Relaxed point defects in Y2Ni17 (P63/mmc)

Each is one defect in a periodic cell, named by the atoms that it adds and removes. Nearby atoms may have rearranged, and its site needn't be the most stable one. Unless it was free, the lattice is the bulk crystal's, which may come from another functional.

One interstitial H atom (HNi34Y4, net moment 17.3 μB), relaxed in r2SCAN with the lattice free:
39
Lattice="0 0 -7.9434 -4.1167 -7.1345 0 -8.2334 0 0" pbc="T T T"
Ni -10.301 -3.593 -7.939
Ni -6.21 -3.593 -7.939
Ni -10.313 -5.981 -7.777
Ni -6.199 -5.981 -7.777
Ni -8.256 -2.388 -7.79
Ni -4.139 -2.405 -7.132
Y -8.256 -4.781 -5.964
Ni -5.302 -4.495 -5.964
Ni -2.976 -4.495 -5.964
Ni -6.534 -2.36 -5.964
Ni -1.744 -2.36 -5.964
Ni -5.364 -0.356 -5.964
Ni -2.914 -0.356 -5.964
Y -0.022 -0.019 -5.964
Ni -4.139 -2.405 -4.797
Ni -10.313 -5.981 -4.151
Ni -6.199 -5.981 -4.151
Ni -8.256 -2.388 -4.138
Ni -10.301 -3.593 -3.989
Ni -6.21 -3.593 -3.989
Ni -4.139 -0.028 -3.977
Ni -4.139 -4.796 -3.829
Ni -6.207 -1.211 -3.817
Ni -2.071 -1.211 -3.817
Ni -8.256 -4.783 -3.159
Ni -9.484 -6.84 -1.993
Ni -7.027 -6.84 -1.993
Ni -10.629 -4.82 -1.993
Ni -5.882 -4.82 -1.993
H -4.139 -4.809 -1.993
Ni -9.419 -2.693 -1.993
Ni -7.093 -2.693 -1.993
Y -4.139 -2.383 -1.993
Y -8.256 -0.057 -1.993
Ni -8.256 -4.783 -0.826
Ni -4.139 -4.796 -0.156
Ni -6.207 -1.211 -0.168
Ni -2.071 -1.211 -0.168
Ni -4.139 -0.028 -0.008
